Relaxed point defects in SrAgTiTaO6 (R3)

Each is one defect in a periodic cell, named by the atoms that it adds and removes. Nearby atoms may have rearranged, and its site needn't be the most stable one. Unless it was free, the lattice is the bulk crystal's, which may come from another functional.

Ta in place of one O atom (Ag6O35Sr6Ta7Ti6, charge +4, atomic moments summing to 0.8 μB), loosely relaxed in r2SCAN:
60
Lattice="8.3213 1.6014 4.5427 5.5475 -6.4057 -4.5427 -2.7738 8.0072 -4.5427" pbc="T T T"
Ag 4.61 2.543 -7.348
O 4.029 -0.802 -5.813
O 1.269 4.138 -5.765
Sr 8.285 1.613 -5.597
O 6.809 -0.89 -5.462
Sr 2.64 1.463 -5.501
O 5.507 1.511 -5.503
O 3.976 3.959 -5.424
Ti 8.371 -1.407 -4.572
Ti 0.065 3.297 -4.575
Ti 2.874 -1.623 -4.504
Ti 5.518 3.13 -4.432
O -1.304 6.958 -3.625
O 5.353 -4.798 -3.453
O 4.397 -2.284 -3.544
O 7.119 2.588 -3.517
O 5.671 4.855 -3.465
Ag 5.591 0.015 -3.361
Ag 11.103 0.022 -3.362
O 1.599 2.491 -3.447
Ag 2.845 4.844 -3.393
Ag 8.349 4.793 -3.379
O 7.304 -2.698 -3.252
O 2.97 -0.002 -3.304
O 8.303 0.011 -3.339
O 9.875 2.281 -3.292
O 0.23 4.745 -3.32
O 4.377 2.376 -3.164
O 1.566 7.26 -3.212
Ta 5.591 -3.229 -2.28
Ta 2.754 1.587 -2.262
Ta 0.045 6.338 -2.251
Ta 5.634 6.443 -2.296
Ta 8.349 1.621 -2.193
O 9.533 -4.07 -1.702
Sr 5.773 3.361 -1.254
O 4.009 5.686 -1.313
O 5.538 -1.496 -1.223
O 1.297 0.839 -1.186
O 6.765 0.969 -1.199
O 5.469 8.057 -1.207
O 12.33 -4.193 -1.068
Sr 2.834 -1.573 -1.142
Sr 8.413 -1.626 -1.134
O 10.995 -1.6 -1.081
Sr 0.131 3.211 -1.074
O 8.366 3.304 -1.132
O 9.594 0.831 -0.904
O 2.882 3.177 -0.939
O 6.83 5.667 -0.907
O 4.039 0.973 -0.629
Ti 5.664 -0.106 -0.021
Ti 5.521 9.482 -0.014
Ta 3.656 2.293 0.765
O 7.113 -0.64 0.991
O 4.367 4.17 0.978
Ag 8.24 1.601 1.122
O 9.93 -0.831 1.296
O 7.19 3.907 1.261
Ta 5.763 3.292 2.339

Ta in place of one O atom (Ag6O35Sr6Ta7Ti6, charge +6, atomic moments summing to 0.7 μB), loosely relaxed in r2SCAN:
60
Lattice="8.3213 1.6014 4.5427 5.5475 -6.4057 -4.5427 -2.7738 8.0072 -4.5427" pbc="T T T"
O 4.246 3.664 -5.813
Sr 2.745 1.566 -5.685
O 1.322 4.066 -5.654
Sr 5.569 -3.208 -5.621
O 6.921 -0.501 -5.556
O 4.515 -0.132 -5.359
Ti 5.533 -6.341 -4.535
Ti 5.563 3.506 -4.516
Ta 6.006 0.626 -4.196
O 6.99 2.293 -3.812
O 4.513 1.926 -3.627
O 1.489 2.39 -3.561
O 6.977 -2.588 -3.49
O 9.792 2.153 -3.491
O 4.241 -2.38 -3.45
O 9.728 -2.254 -3.437
Ag 11.061 0.023 -3.404
Ag 2.744 4.804 -3.401
Ag 8.343 4.807 -3.406
O 1.48 7.169 -3.377
O -1.302 7.317 -3.426
O 5.363 -4.927 -3.312
Ag 8.378 -4.822 -3.348
O 7.826 -0.03 -3.34
O -0.098 4.674 -3.3
O 5.25 4.755 -3.27
O 2.588 -0.133 -3.248
Ta 0.024 6.328 -2.51
Ag 4.953 -0.569 -2.367
Ta 2.716 1.577 -2.251
Ta 5.602 -3.316 -2.224
Ta 11.153 -3.051 -2.237
Ta 8.402 1.59 -2.247
Ta 5.507 6.43 -2.145
O 8.269 3.311 -1.41
O 2.839 3.405 -1.375
O 11.328 -1.306 -1.336
O 5.683 8.145 -1.231
Sr 3.007 8.171 -1.222
Sr 2.619 -1.727 -1.109
Sr 8.282 -1.492 -1.128
O 9.663 0.798 -1.085
O 1.339 1.022 -1.066
O 6.806 0.961 -1.149
Sr 5.527 3.206 -1.058
O 12.44 -3.927 -1.05
O 9.667 -3.682 -1.004
O 4.077 0.905 -0.988
O 6.878 5.631 -1.037
O 4.093 5.832 -1.016
O 5.814 -1.868 -0.867
Ti 8.345 4.709 -0.07
Ti 2.797 4.73 0.012
Ti 11.019 -0.095 0.147
Ti 5.652 0.151 0.175
O 9.814 -1.084 1.054
O 7.077 -0.56 1.149
O 7.033 3.806 1.054
Ag 8.338 1.655 1.151
O 5.395 1.645 1.261

Ta in place of one O atom (Ag6O35Sr6Ta7Ti6, charge +8, atomic moments summing to 0.9 μB), loosely relaxed in r2SCAN:
60
Lattice="8.3213 1.6014 4.5427 5.5475 -6.4057 -4.5427 -2.7738 8.0072 -4.5427" pbc="T T T"
Ag 4.573 2.486 -7.008
Sr 8.305 1.691 -5.665
Sr 5.64 -3.186 -5.584
O 6.916 -0.925 -5.58
O 4.118 -0.688 -5.549
O 5.735 1.543 -5.532
O 4.28 4.033 -5.541
Sr 2.534 1.437 -5.443
O 1.465 4.194 -5.437
Ti 0.008 3.275 -4.578
Ti 2.821 -1.577 -4.513
Ti 11.008 3.069 -4.468
Ti 5.466 3.096 -4.283
O 4.27 -2.461 -3.468
O 9.813 2.126 -3.48
O 7.11 2.658 -3.498
O -1.34 7.071 -3.466
O 7.21 -2.908 -3.426
Ag 5.589 -0.016 -3.436
Ag 11.159 0.096 -3.359
Ag 2.891 4.849 -3.436
Ag 8.339 4.81 -3.404
O 1.481 7.01 -3.428
O 1.425 2.367 -3.316
O 5.438 4.818 -3.318
O 5.348 -4.967 -3.175
O 8.13 -0.058 -3.247
O 4.321 2.191 -3.239
O -0.116 4.619 -3.204
O 2.767 -0.104 -3.15
Ta 2.719 1.569 -2.26
Ta 5.636 6.519 -2.312
Ta 5.492 -3.229 -2.245
Ta 8.281 1.619 -2.179
Ta 0.078 6.259 -2.249
O 5.673 -1.435 -1.352
O 11.042 -1.488 -1.293
O 8.435 3.38 -1.266
Sr 5.72 3.381 -1.214
Sr 2.77 -1.61 -1.065
Sr 8.35 -1.551 -1.106
O 6.828 1.033 -1.06
O 3.054 3.356 -1.147
O 12.397 -3.96 -1.007
O 9.629 0.862 -0.961
O 6.922 5.715 -0.999
O 4.157 5.976 -1.039
O 4.213 1.136 -0.62
O 1.687 1.214 -0.616
Ti 5.601 -0.158 -0.06
Ti 2.898 5.13 -0.071
Ta 3.21 2.356 0.556
O 4.265 4.024 0.925
O 7.048 3.682 0.998
O 9.862 -0.989 1.087
O 6.997 -0.613 1.084
Ag 8.304 1.582 1.143
O 4.451 1.879 2.055
Ta 5.754 3.352 2.276
O 8.513 0.285 3.189

Ta in place of one Ag atom (Ag5O36Sr6Ta7Ti6, charge +4), loosely relaxed in r2SCAN:
60
Lattice="8.3213 1.6014 4.5427 5.5475 -6.4057 -4.5427 -2.7738 8.0072 -4.5427" pbc="T T T"
O 4.569 1.431 -7.804
Ta 5.609 -0.009 -6.755
O 4.512 3.701 -6.241
Sr 5.503 -3.168 -5.688
Sr 2.798 1.621 -5.712
O 4.104 -0.624 -5.627
O 5.867 1.52 -5.479
O 1.511 4.078 -5.487
Ti 10.961 3.185 -4.583
Ti 2.744 -1.553 -4.534
Ti 8.359 -1.503 -4.493
Ti 5.669 3.173 -4.509
Ta 8.035 -4.651 -3.616
O 7.061 -2.847 -3.599
O 4.115 2.391 -3.471
O 5.238 4.858 -3.458
O 1.547 6.92 -3.451
O 5.242 -4.823 -3.414
O 2.485 0.012 -3.363
Ag 5.523 0.024 -3.399
O 7.996 -0.013 -3.372
Ag 11.107 0.048 -3.39
O 9.784 2.247 -3.422
O -0.319 4.848 -3.406
O 4.279 -2.187 -3.312
Ag 2.786 4.743 -3.339
Ag 8.319 4.819 -3.309
O 9.675 -2.12 -3.168
O 1.345 2.576 -3.182
O 6.937 2.583 -3.232
Ta 5.469 -3.241 -2.273
Ta 2.791 1.616 -2.323
Ta 5.544 6.419 -2.296
Ta 11.011 -3.116 -2.199
Ta 8.288 1.608 -2.171
O 4.152 0.53 -1.217
O 9.708 0.643 -1.175
O 1.405 5.386 -1.191
O 6.979 5.465 -1.215
Sr 2.751 -1.658 -1.107
O 5.891 -1.666 -1.118
O 11.314 -1.603 -1.078
Sr 5.553 3.229 -1.136
O 8.548 3.206 -1.056
Sr 2.8 7.979 -1.109
Sr 8.364 -1.577 -1.042
O 4.161 5.67 -1.012
O 5.802 8.008 -1.02
O 6.892 0.961 -0.946
O 9.822 -3.846 -0.817
O 1.481 1.099 -0.761
O 3.102 2.953 -0.769
Ti 5.512 -0.168 -0.072
Ti 8.245 4.776 0.048
O 6.877 3.777 1.038
O 9.785 -0.93 1.108
Ag 8.279 1.606 1.16
O 6.97 -0.518 1.295
O 4.409 1.665 1.258
O 6.963 2.185 3.233

Ta in place of one Sr atom (Ag6O36Sr5Ta7Ti6, charge +3), loosely relaxed in r2SCAN:
60
Lattice="8.3213 1.6014 4.5427 5.5475 -6.4057 -4.5427 -2.7738 8.0072 -4.5427" pbc="T T T"
Ti 2.754 1.598 -8.98
Ta 5.572 0.154 -6.752
O 3.749 0.056 -5.688
O 3.629 3.251 -5.691
O 1.146 4.321 -5.666
Sr 5.563 -3.24 -5.63
O 6.676 -0.973 -5.552
O 5.924 1.679 -5.65
Ta 2.801 1.623 -5.031
Ti 8.277 -1.587 -4.438
Ti 5.706 3.188 -4.411
Ti -0.023 3.338 -4.446
O 5.224 -4.764 -3.534
O 4.3 -2.129 -3.456
O 2.46 0.134 -3.53
O 4.209 2.062 -3.516
O 9.788 2.131 -3.549
O 1.674 2.636 -3.525
O 5.218 4.758 -3.487
O -1.209 7.443 -3.538
O 9.8 -2.183 -3.392
Ag 5.587 -0.03 -3.356
O 8.068 0.014 -3.38
Ag 11.089 -0.008 -3.365
Ag 2.758 4.871 -3.388
O 1.503 7.006 -3.374
Ag 8.305 -4.803 -3.281
O 7.088 -2.679 -3.261
O -0.302 4.765 -3.296
Ag 8.354 4.787 -3.333
O 7.031 2.692 -3.215
Ta 5.435 -3.239 -2.265
Ta 8.451 1.563 -2.215
Ta 5.528 6.353 -2.196
Ta 2.773 1.6 -2.06
O 11.381 -1.503 -1.186
O 9.595 0.463 -1.153
O 1.252 0.906 -1.192
O 6.879 5.293 -1.209
O 9.603 -3.812 -1.079
O 5.77 -1.655 -1.082
Sr 8.305 -1.644 -1.105
Sr 2.725 -1.542 -1.081
O 4.123 0.619 -1.146
O 9.274 3.142 -1.138
O 2.887 3.217 -1.086
O 4.03 5.691 -1.131
O 5.719 7.93 -1.134
Sr 2.873 8.003 -1.143
O 6.922 1.04 -1.032
Sr 5.49 3.178 -1.032
Ti 11.013 -0.078 0.042
Ti 5.639 -0.019 0.025
O 9.861 -0.998 1.139
O 7.052 -0.637 1.141
O 5.299 1.593 1.145
O 7.103 3.767 1.054
Ag 8.279 1.572 1.208
Ta 5.568 3.187 2.285
O 6.857 2.241 3.365
